Relaxed structures: P63/mmc ScAl3C3(0001) on Fm-3m CaF2(111)

4 cells of ScAl3C3(0001) on 3 of CaF2(111), with [2-1-10] along [1-21]; the film is strained by −0.6% and −0.6% in the plane and +0.4% along its normal. The learned potential PET-MAD placed the film on the substrate, for up to three pairs of terminations. DFT then relaxed up to 6 Å on each side of the interface, with the rest of the substrate held and the rest of the film rigid, and the same atoms of each slab alone.

The interface (36 Al, 36 C, 18 Ca, 36 F and 12 Sc atoms), relaxed in r2SCAN+rVV10:
138
Lattice="0 6.6465 0 -5.7561 -3.3233 0 0 0 57.6" pbc="T T F"
F -5.752 -3.321 6.818
F -3.833 0.002 6.818
F -1.914 3.325 6.818
Ca -5.754 1.106 7.627
Ca -1.917 1.106 7.627
Ca -3.835 4.429 7.627
F -5.752 -1.108 8.417
F -3.833 2.216 8.417
F -1.914 5.539 8.417
F -1.918 1.107 9.959
F -3.837 4.431 9.959
F 0 4.43 9.959
Ca -1.922 -1.108 10.743
Ca -3.841 2.215 10.743
Ca -0.004 2.215 10.743
F -3.837 -0.002 11.532
F -1.919 3.322 11.532
F 0 6.645 11.532
F -1.919 -1.108 13.103
F -3.837 2.216 13.103
F 0 2.215 13.103
Ca -3.837 0 13.886
Ca 0 0 13.886
Ca -1.919 3.323 13.886
F -3.837 -2.216 14.67
F -1.919 1.108 14.67
F 0 4.431 14.67
F -3.837 0 16.236
F 0 0 16.236
F -1.919 3.323 16.236
Ca -3.837 -2.216 17.02
Ca -1.919 1.108 17.02
Ca 0 4.431 17.02
F -1.919 -1.108 17.803
F -3.837 2.216 17.803
F 0 2.215 17.803
F -5.744 1.099 19.355
F -1.92 1.106 19.371
F -3.814 4.434 19.377
Ca -5.734 -1.147 20.148
Ca -1.889 -1.091 20.158
Ca -3.847 2.224 20.159
F -3.862 0.019 20.945
F -5.744 3.3 20.936
F -1.859 3.315 20.91
F -5.685 -1.258 22.539
F -1.93 -1.053 22.477
F -3.803 2.311 22.505
Ca -3.877 0 23.241
Ca -1.823 3.326 23.167
Ca -5.713 3.267 23.499
F -5.751 1.075 23.805
F -2.001 1.145 24.041
F -3.553 4.482 24.245
Sc -2.381 1.314 26.144
Sc -2.632 4.639 26.237
C -1.484 -0.35 27.173
C -4.227 1.311 27.196
C -1.498 2.987 27.17
C -4.205 -2.007 27.607
Al -0.345 4.637 27.819
Al -0.373 1.318 27.904
Al -3.443 -0.262 28.074
Al -3.446 2.892 28.072
Al -4.281 -2.009 29.864
Al -1.409 -0.347 30.034
C -0.46 1.315 29.981
Al -1.412 2.975 30.04
C -0.453 4.636 29.955
C -3.328 -0.328 30.055
C -3.33 2.955 30.054
Al -4.305 1.313 30.179
Al -3.334 -0.347 32.036
Al -0.456 1.314 32.036
Al -3.334 2.976 32.036
Al -0.456 4.637 32.036
C -4.293 -2.008 32.751
C -1.415 -0.347 32.751
C -4.293 1.315 32.751
C -1.415 2.977 32.751
Sc -5.252 -0.347 34.209
Sc -2.374 1.315 34.209
Sc -5.252 2.976 34.209
Sc -2.374 4.638 34.209
C -3.333 -0.347 35.667
C -0.455 1.315 35.667
C -3.333 2.976 35.667
C -0.455 4.638 35.667
Al -4.291 -2.009 36.382
Al -1.413 -0.347 36.382
Al -4.291 1.315 36.382
Al -1.413 2.976 36.382
C -4.293 -2.009 38.397
Al -3.334 -0.348 38.397
C -1.415 -0.348 38.397
C -4.293 1.314 38.397
Al -0.456 1.313 38.397
Al -3.334 2.975 38.397
C -1.415 2.976 38.397
Al -0.456 4.637 38.397
Al -4.291 -2.009 40.412
Al -1.413 -0.348 40.412
Al -4.291 1.314 40.412
Al -1.413 2.976 40.412
C -3.334 -0.348 41.126
C -0.456 1.313 41.126
C -3.334 2.975 41.126
C -0.456 4.637 41.126
Sc -5.251 -0.347 42.586
Sc -2.373 1.315 42.586
Sc -5.251 2.976 42.586
Sc -2.373 4.638 42.586
C -4.293 -2.009 44.044
C -1.415 -0.347 44.044
C -4.293 1.315 44.044
C -1.415 2.976 44.044
Al -3.334 -0.346 44.76
Al -0.456 1.316 44.76
Al -3.334 2.978 44.76
Al -0.456 4.639 44.76
C -0.448 1.313 46.731
C -0.448 4.637 46.731
Al -4.284 -2.01 46.825
C -3.338 -0.349 46.826
Al -1.42 -0.348 46.787
Al -4.284 1.313 46.825
C -3.338 2.974 46.826
Al -1.42 2.976 46.787
Al -0.562 1.315 48.698
Al -0.562 4.638 48.698
Al -3.229 -0.35 48.95
Al -3.229 2.973 48.95
C -1.317 -0.346 49.347
C -1.317 2.977 49.347
C -4.402 -2.009 49.56
C -4.402 1.314 49.56
Sc -5.404 -0.345 50.607
Sc -5.404 2.978 50.607

The strained slab of P63/mmc ScAl3C3(0001) alone (36 Al, 36 C and 12 Sc atoms), relaxed in r2SCAN+rVV10:
84
Lattice="0 6.6465 0 -5.7561 -3.3233 0 0 0 38.4" pbc="T T F"
Sc -2.45 1.29 7.049
Sc -2.383 4.614 6.975
C -1.418 -0.372 8.015
C -1.418 2.952 8.015
C -4.124 -2.033 8.146
C -4.11 1.29 8.359
Al -0.253 1.29 8.676
Al -0.278 4.614 8.698
Al -3.345 -0.419 8.909
Al -3.345 3 8.909
Al -4.2 1.291 10.728
Al -1.323 -0.372 10.847
C -0.368 1.291 10.792
Al -1.323 2.954 10.847
C -0.371 4.614 10.803
Al -4.21 -2.033 10.927
C -3.239 -0.38 10.891
C -3.239 2.961 10.891
Al -3.243 -0.371 12.865
Al -0.365 1.291 12.865
Al -3.243 2.953 12.865
Al -0.365 4.614 12.865
C -4.202 -2.032 13.581
C -1.324 -0.37 13.581
C -4.202 1.292 13.581
C -1.324 2.953 13.581
Sc -5.161 -0.37 15.038
Sc -2.283 1.291 15.038
Sc -5.161 2.953 15.038
Sc -2.283 4.615 15.038
C -3.242 -0.37 16.496
C -0.364 1.292 16.496
C -3.242 2.953 16.496
C -0.364 4.615 16.496
Al -4.2 -2.032 17.211
Al -1.322 -0.37 17.211
Al -4.2 1.291 17.211
Al -1.322 2.953 17.211
C -4.202 -2.033 19.226
Al -3.243 -0.371 19.226
C -1.324 -0.371 19.226
C -4.202 1.291 19.226
Al -0.365 1.29 19.226
Al -3.243 2.952 19.226
C -1.324 2.952 19.226
Al -0.365 4.614 19.226
Al -4.2 -2.033 21.241
Al -1.323 -0.371 21.241
Al -4.2 1.291 21.241
Al -1.323 2.952 21.241
C -3.243 -0.372 21.956
C -0.365 1.29 21.956
C -3.243 2.952 21.956
C -0.365 4.613 21.956
Sc -5.16 -0.37 23.415
Sc -2.282 1.291 23.415
Sc -5.16 2.953 23.415
Sc -2.282 4.614 23.415
C -4.202 -2.032 24.873
C -1.325 -0.37 24.873
C -4.202 1.291 24.873
C -1.325 2.953 24.873
Al -3.243 -0.369 25.589
Al -0.365 1.293 25.589
Al -3.243 2.954 25.589
Al -0.365 4.616 25.589
Al -1.329 -0.371 27.616
C -0.357 1.29 27.561
Al -1.329 2.952 27.616
C -0.357 4.613 27.561
Al -4.193 -2.034 27.654
C -3.247 -0.373 27.655
Al -4.193 1.29 27.654
C -3.247 2.951 27.655
Al -0.471 1.292 29.527
Al -0.471 4.615 29.527
Al -3.139 -0.373 29.779
Al -3.139 2.95 29.779
C -1.226 -0.369 30.176
C -1.226 2.954 30.176
C -4.311 -2.032 30.389
C -4.311 1.291 30.389
Sc -5.313 -0.368 31.436
Sc -5.313 2.955 31.436
